Relaxed surfaces of Sn3Ge4Sb2Zn11Te10 (I-4m2)

Miller indices refer to the conventional cell with roughly a = 4.3 Å, c = 91.2 Å. A slab's termination, or an adsorbate's site, needn't be the most stable one. Unless it was free, the lattice is the bulk crystal's, which may come from another functional.

A (001) slab (8 Ge, 4 Sb, 6 Sn, 20 Te and 22 Zn atoms), relaxed in r2SCAN+rVV10 with the first 50 atoms held:
60
Lattice="6.085 0 0 0 6.085 0 0 0 59.9391" pbc="T T F"
Te 0 0 11.719
Te 3.043 3.043 11.719
Zn 1.521 1.521 13.239
Zn 4.564 4.564 13.239
Te 3.043 0 14.758
Te 0 3.043 14.758
Zn 4.564 1.521 16.277
Zn 1.521 4.564 16.277
Te 0 0 17.796
Te 3.043 3.043 17.796
Zn 1.521 1.521 19.315
Zn 4.564 4.564 19.315
Te 3.043 0 20.834
Te 0 3.043 20.834
Zn 4.564 1.521 22.353
Zn 1.521 4.564 22.353
Te 0 0 23.872
Te 3.043 3.043 23.872
Zn 1.521 1.521 25.391
Zn 4.564 4.564 25.391
Te 3.043 0 26.91
Te 0 3.043 26.91
Zn 4.564 1.521 28.429
Zn 1.521 4.564 28.429
Te 0 0 29.948
Te 3.043 3.043 29.948
Zn 1.521 1.521 31.467
Zn 4.564 4.564 31.467
Te 3.043 0 32.986
Te 0 3.043 32.986
Zn 4.564 1.521 34.505
Zn 1.521 4.564 34.505
Te 0 0 36.027
Te 3.043 3.043 36.027
Zn 1.521 1.521 37.565
Zn 4.564 4.564 37.565
Sb 3.043 0 39.009
Sb 0 3.043 39.009
Sn 4.564 1.521 40.784
Sn 1.521 4.564 40.784
Ge 0 0 42.314
Ge 3.043 3.043 42.314
Ge 1.521 1.521 43.647
Ge 4.564 4.564 43.647
Sn 3.043 0 45.182
Sn 0 3.043 45.182
Ge 4.564 1.521 46.717
Ge 1.521 4.564 46.717
Ge 0 0 48.051
Ge 3.043 3.043 48.051
Zn 1.521 1.521 8.505
Te 5.886 3.242 8.593
Te 3.242 5.886 8.593
Zn 4.564 1.521 10.176
Zn 1.521 4.564 10.176
Sn 1.521 1.521 49.596
Sn 4.564 4.564 49.596
Sb 3.289 0.246 51.425
Sb 5.839 2.797 51.425
Zn 1.521 4.564 51.531

A (001) slab (4 Ge, 2 Sb, 3 Sn, 10 Te and 11 Zn atoms), relaxed in r2SCAN+rVV10 with the first 24 atoms held:
30
Lattice="4.3028 0 0 0 4.3028 0 0 0 58.4093" pbc="T T F"
Ge 2.151 0 11.544
Ge 0 0 12.877
Sn 0 2.151 14.407
Sb 2.151 2.151 16.182
Zn 2.151 0 17.626
Te 0 0 19.163
Zn 0 2.151 20.686
Te 2.151 2.151 22.205
Zn 2.151 0 23.724
Te 0 0 25.243
Zn 0 2.151 26.762
Te 2.151 2.151 28.281
Zn 2.151 0 29.8
Te 0 0 31.319
Zn 0 2.151 32.838
Te 2.151 2.151 34.357
Zn 2.151 0 35.876
Te 0 0 37.395
Zn 0 2.151 38.914
Te 2.151 2.151 40.433
Zn 2.151 0 41.952
Te 0 0 43.471
Zn 0 2.151 44.99
Te 2.151 2.151 46.513
Ge 0 0 7.052
Ge 0 2.151 8.437
Sn 2.151 2.151 9.988
Zn 2.151 0 48.034
Sb 0 0 49.55
Sn 0 2.151 51.405

A (101) slab (12 Ge, 6 Sb, 9 Sn, 30 Te and 33 Zn atoms), relaxed in r2SCAN+rVV10 with the first 32 atoms held:
90
Lattice="4.3028 0 0 -2.1514 45.7098 0 0 0 26.9505" pbc="T T F"
Zn 2.151 37.797 11.215
Ge 0 42.541 11.438
Ge 2.151 43.873 11.501
Ge 2.151 2.562 11.708
Sn 0 4.09 11.78
Te 2.151 8.841 12.004
Zn 0 10.362 12.076
Te 2.151 14.914 12.29
Zn 0 16.431 12.362
Te 2.151 20.983 12.576
Zn 0 22.5 12.648
Te 2.151 27.052 12.862
Zn 0 28.57 12.933
Te 2.151 33.122 13.148
Zn 0 34.639 13.219
Sb 2.151 39.138 13.431
Sn 0 40.911 13.515
Sn 2.151 45.305 13.722
Ge 2.151 1.128 13.794
Sb 0 5.761 14.013
Zn 2.151 7.204 14.081
Te 0 11.778 14.296
Zn 2.151 13.295 14.368
Te 0 17.847 14.582
Zn 2.151 19.365 14.654
Te 0 23.917 14.868
Zn 2.151 25.434 14.94
Te 0 29.986 15.154
Zn 2.151 31.503 15.225
Te 0 36.059 15.44
Zn 2.151 37.595 15.513
Ge 0 42.338 15.736
Ge 2.151 44.262 7.015
Ge 2.151 2.337 7.229
Te 2.151 8.929 7.521
Te 2.151 15.006 7.796
Ge 0 43.14 7.777
Sn 0 3.724 7.987
Te 2.151 21.074 8.083
Zn 0 10.113 8.3
Te 2.151 27.139 8.368
Zn 0 16.185 8.578
Te 2.151 33.192 8.651
Zn 0 22.251 8.866
Sb 2.151 39.2 8.948
Zn 0 28.315 9.15
Sn 0 40.939 9.282
Zn 0 34.353 9.444
Sn 2.151 45.469 9.41
Ge 2.151 1.357 9.557
Sb 0 5.954 9.659
Zn 2.151 7.462 9.72
Te 0 12.021 10.027
Zn 2.151 13.568 9.994
Te 0 18.089 10.314
Zn 2.151 19.633 10.28
Te 0 24.158 10.6
Zn 2.151 25.701 10.567
Te 0 30.222 10.885
Zn 2.151 31.763 10.862
Te 0 36.27 11.171
Ge 2.151 43.639 15.767
Ge 2.151 2.361 15.938
Sn 0 3.947 16.141
Te 2.151 8.617 16.306
Zn 0 10.171 16.441
Te 2.151 14.749 16.563
Zn 0 16.282 16.741
Te 2.151 20.823 16.847
Zn 0 22.355 17.028
Te 2.151 26.892 17.133
Zn 0 28.426 17.314
Te 2.151 32.973 17.42
Sn 2.151 45.654 17.45
Zn 0 34.509 17.617
Sb 2.151 39.182 17.604
Zn 2.151 6.479 17.83
Zn 2.151 12.671 18.094
Sn 0 40.943 18.067
Ge 2.151 1.305 18.24
Zn 2.151 18.76 18.394
Sb 0 5.163 18.634
Zn 2.151 24.83 18.679
Te 0 11.426 18.756
Zn 2.151 30.906 18.96
Te 0 17.515 19.061
Zn 2.151 37.111 19.162
Te 0 23.585 19.348
Te 0 29.66 19.63
Te 0 35.846 19.861

A (103) slab (12 Ge, 6 Sb, 9 Sn, 30 Te and 33 Zn atoms), relaxed in r2SCAN+rVV10 with the first 30 atoms held:
90
Lattice="4.3028 0 0 -2.1514 46.113 0 0 0 26.4244" pbc="T T F"
Te 0 10.27 11.405
Te 2.151 25.611 11.4
Ge 0 41.165 11.426
Zn 2.151 11.774 11.617
Zn 0 27.115 11.613
Ge 2.151 42.485 11.613
Ge 2.151 0.733 12.229
Te 0 16.286 12.255
Te 2.151 31.628 12.251
Sn 0 2.247 12.443
Zn 2.151 17.79 12.468
Zn 0 33.132 12.463
Te 2.151 6.957 13.109
Te 0 22.302 13.105
Sb 2.151 37.592 13.094
Zn 0 8.464 13.322
Zn 2.151 23.806 13.318
Sn 0 39.349 13.342
Te 2.151 12.977 13.96
Te 0 28.318 13.956
Sn 2.151 43.704 13.958
Zn 0 14.481 14.173
Zn 2.151 29.822 14.168
Ge 0 45.224 14.173
Sb 0 3.704 14.822
Te 2.151 18.993 14.81
Te 0 34.338 14.807
Zn 2.151 5.133 15.024
Zn 0 20.497 15.023
Zn 2.151 35.861 15.022
Te 0 10.74 7.014
Te 2.151 26.082 7.004
Ge 2.151 43.397 7.162
Ge 2.151 0.96 7.751
Te 0 16.828 7.814
Te 2.151 32.154 7.817
Ge 0 42.194 7.798
Zn 2.151 11.817 7.876
Zn 0 27.156 7.865
Sb 2.151 38.174 8.521
Sn 0 2.269 8.653
Te 2.151 7.476 8.678
Zn 2.151 17.921 8.713
Te 0 22.829 8.666
Zn 0 33.237 8.718
Zn 0 8.971 9.009
Zn 2.151 24.306 8.997
Sn 0 39.856 9.09
Te 2.151 13.62 9.748
Te 0 28.954 9.741
Sn 2.151 44.289 9.694
Zn 0 15.145 9.816
Zn 2.151 30.476 9.838
Ge 0 45.867 9.968
Sb 0 4.328 10.528
Te 2.151 19.65 10.627
Zn 0 21.212 10.627
Te 0 35.012 10.595
Zn 2.151 36.589 10.622
Zn 2.151 5.867 10.654
Te 2.151 25.134 15.636
Te 0 9.732 15.661
Ge 0 40.496 15.764
Ge 2.151 41.816 15.836
Zn 2.151 11.265 15.976
Zn 0 26.67 16.007
Ge 2.151 0.121 16.424
Te 0 15.714 16.508
Te 2.151 31.09 16.49
Sn 0 1.679 16.76
Zn 2.151 17.212 16.771
Zn 0 32.608 16.833
Zn 0 7.582 17.01
Zn 2.151 23.033 17.007
Sb 2.151 37.201 17.281
Te 2.151 6.26 17.51
Te 0 21.702 17.483
Sn 2.151 43.685 17.681
Zn 0 13.53 17.874
Zn 2.151 28.932 17.874
Sn 0 38.896 17.948
Te 2.151 12.232 18.425
Te 0 27.616 18.442
Zn 2.151 35.002 18.644
Ge 0 44.96 18.604
Zn 0 19.422 18.732
Zn 2.151 3.868 18.752
Te 0 33.669 19.217
Te 2.151 18.163 19.257
Sb 0 2.576 19.391

A (105) slab (12 Ge, 6 Sb, 9 Sn, 30 Te and 33 Zn atoms), relaxed in r2SCAN+rVV10 with the first 30 atoms held:
90
Lattice="4.3028 0 0 -2.1514 46.9091 0 0 0 25.8074" pbc="T T F"
Te 2.151 10.389 11.336
Te 0 19.753 11.332
Te 2.151 29.118 11.328
Sb 0 1.075 11.352
Ge 0 38.69 11.373
Zn 2.151 2.481 11.683
Zn 0 11.867 11.685
Zn 2.151 21.231 11.68
Zn 0 30.596 11.676
Ge 2.151 39.988 11.679
Te 0 6.938 12.734
Te 2.151 16.303 12.73
Te 0 25.667 12.725
Sb 2.151 34.98 12.709
Ge 0 44.275 12.689
Sn 2.151 45.764 13.039
Zn 2.151 8.417 13.082
Zn 0 17.781 13.078
Zn 2.151 27.146 13.074
Sn 0 36.708 13.116
Te 2.151 3.484 14.13
Te 0 12.852 14.127
Te 2.151 22.217 14.123
Te 0 31.585 14.12
Sn 2.151 40.989 14.125
Zn 0 4.966 14.479
Zn 2.151 14.331 14.475
Zn 0 23.695 14.471
Zn 2.151 33.082 14.472
Ge 0 42.483 14.477
Sb 0 1.804 6.815
Te 2.151 11.291 7.025
Te 0 20.662 7.016
Te 2.151 30.014 7.027
Ge 2.151 41.289 7.351
Ge 0 40.03 7.83
Zn 2.151 2.858 7.974
Zn 0 12.28 7.993
Zn 2.151 21.65 7.986
Zn 0 30.991 7.991
Sb 2.151 35.968 8.208
Te 0 7.87 8.367
Te 2.151 17.243 8.362
Te 0 26.597 8.358
Ge 0 45.127 8.474
Zn 2.151 9.31 8.797
Zn 0 18.684 8.786
Zn 2.151 28.033 8.818
Sn 2.151 46.724 8.769
Sn 0 37.587 8.932
Te 2.151 4.496 9.996
Te 0 13.891 10.032
Te 2.151 23.252 10.028
Te 0 32.642 10.002
Sn 2.151 42.005 9.95
Zn 2.151 15.427 10.139
Zn 0 6.061 10.158
Zn 0 24.793 10.152
Zn 2.151 34.193 10.156
Ge 0 43.543 10.342
Te 2.151 9.481 15.531
Te 0 18.877 15.519
Te 2.151 28.274 15.5
Ge 0 37.625 15.64
Sb 2.151 46.86 15.606
Zn 2.151 1.418 15.831
Ge 2.151 38.934 15.804
Zn 0 10.96 15.956
Zn 2.151 20.358 15.973
Zn 0 29.772 16.033
Zn 2.151 7.242 16.7
Zn 0 16.664 16.706
Zn 2.151 26.07 16.684
Sb 2.151 34.212 16.849
Ge 0 43.298 16.855
Te 0 24.691 17.031
Te 0 5.899 17.067
Te 2.151 15.307 17.055
Sn 2.151 44.847 17.597
Sn 0 35.842 17.682
Sn 2.151 40.603 17.835
Zn 0 3.459 18.034
Zn 2.151 31.93 18.05
Zn 2.151 12.941 18.117
Zn 0 22.344 18.112
Te 2.151 2.178 18.434
Te 0 11.637 18.528
Te 2.151 21.028 18.534
Te 0 30.533 18.513
Ge 0 41.764 18.859
